Relaxed crystal structures

Ba5Hf4NbN10 (P4/n), relaxed in r2SCAN:
{"group": "P4/n", "origin": 2, "cell": {"a": 9.226, "c": 8.326}, "sites": [["Ba", "2c", 0.25, 0.25, 0.8522], ["Ba", "8g", 0.6485, 0.053, 0.8472], ["Nb", "2c", 0.25, 0.25, 0.4178], ["Hf", "8g", 0.6507, 0.0489, 0.4164], ["N", "2b", 0.25, 0.75, 0.5], ["N", "8g", 0.4483, 0.1508, 0.4967], ["N", "2c", 0.25, 0.25, 0.1965], ["N", "8g", 0.6524, 0.0479, 0.1787]]}

KZr3N4 (R-3m), relaxed in r2SCAN:
{"group": "R-3m", "cell": {"a": 3.278, "c": 35.269}, "sites": [["K", "3a", 0, 0, 0], ["Zr", "3b", 0, 0, 0.5], ["Zr", "6c", 0, 0, 0.2449], ["N", "6c", 0, 0, 0.1296], ["N", "6c", 0, 0, 0.3938]]}

KHfNbN3 (P4/nmm), relaxed in r2SCAN:
{"group": "P4/nmm", "origin": 2, "cell": {"a": 4.084, "c": 10.589}, "sites": [["K", "2c", 0.25, 0.25, 0.754], ["Nb", "2c", 0.25, 0.25, 0.0599], ["Hf", "2c", 0.25, 0.25, 0.4324], ["N", "2a", 0.75, 0.25, 0], ["N", "2b", 0.75, 0.25, 0.5], ["N", "2c", 0.25, 0.25, 0.2403]]}

BaTh2N3 (C2/m), relaxed in r2SCAN:
{"group": "C2/m", "cell": {"a": 6.504, "b": 11.341, "c": 6.504, "beta": 109.26}, "sites": [["Ba", "4g", 0, 0.168, 0], ["Th", "2b", 0, 0.5, 0], ["Th", "2c", 0, 0, 0.5], ["Th", "4h", 0, 0.662, 0.5], ["N", "4i", 0.2956, 0, 0.2841], ["N", "8j", 0.2385, 0.3551, 0.2805]]}

LaAc2V2N6 (I4/mmm), relaxed in r2SCAN:
{"group": "I4/mmm", "cell": {"a": 3.947, "c": 20.497}, "sites": [["La", "2a", 0, 0, 0], ["Ac", "4e", 0, 0, 0.1763], ["V", "4e", 0, 0, 0.6], ["N", "8g", 0, 0.5, 0.0845], ["N", "4e", 0, 0, 0.6881]]}

YAc2V2N6 (I4/mmm), relaxed in r2SCAN:
{"group": "I4/mmm", "cell": {"a": 3.906, "c": 19.964}, "sites": [["Y", "2a", 0, 0, 0], ["Ac", "4e", 0, 0, 0.1751], ["V", "4e", 0, 0, 0.5944], ["N", "8g", 0, 0.5, 0.0783], ["N", "4e", 0, 0, 0.6857]]}

Ac2ThV2N6 (I4/mmm), relaxed in r2SCAN:
{"group": "I4/mmm", "cell": {"a": 3.939, "c": 20.208}, "sites": [["Th", "2a", 0, 0, 0], ["Ac", "4e", 0, 0, 0.1779], ["V", "4e", 0, 0, 0.5963], ["N", "8g", 0, 0.5, 0.0791], ["N", "4e", 0, 0, 0.6874]]}

Ac3V2N6 (I4/mmm), relaxed in r2SCAN:
{"group": "I4/mmm", "cell": {"a": 3.973, "c": 20.853}, "sites": [["Ac", "2a", 0, 0, 0], ["Ac", "4e", 0, 0, 0.1771], ["V", "4e", 0, 0, 0.6036], ["N", "8g", 0, 0.5, 0.0883], ["N", "4e", 0, 0, 0.6896]]}

LaAc2V2N6 (P4/nmm), relaxed in r2SCAN:
{"group": "P4/nmm", "origin": 2, "cell": {"a": 3.951, "c": 20.602}, "sites": [["La", "2c", 0.25, 0.25, 0.0714], ["Ac", "2c", 0.25, 0.25, 0.2465], ["Ac", "2c", 0.25, 0.25, 0.4261], ["V", "2c", 0.25, 0.25, 0.8597], ["V", "2c", 0.25, 0.25, 0.6486], ["N", "4f", 0.75, 0.25, 0.1563], ["N", "4f", 0.75, 0.25, 0.3355], ["N", "2c", 0.25, 0.25, 0.9454], ["N", "2c", 0.25, 0.25, 0.5615]]}

LaAc2V2N6 (C2/m), relaxed in r2SCAN:
{"group": "C2/m", "cell": {"a": 5.608, "b": 5.615, "c": 10.598, "beta": 104.14}, "sites": [["La", "2a", 0, 0, 0], ["Ac", "4i", 0.1849, 0, 0.3569], ["V", "4i", 0.3799, 0, 0.8006], ["N", "4i", 0.3204, 0, 0.6221], ["N", "8j", 0.1877, 0.246, 0.8323]]}
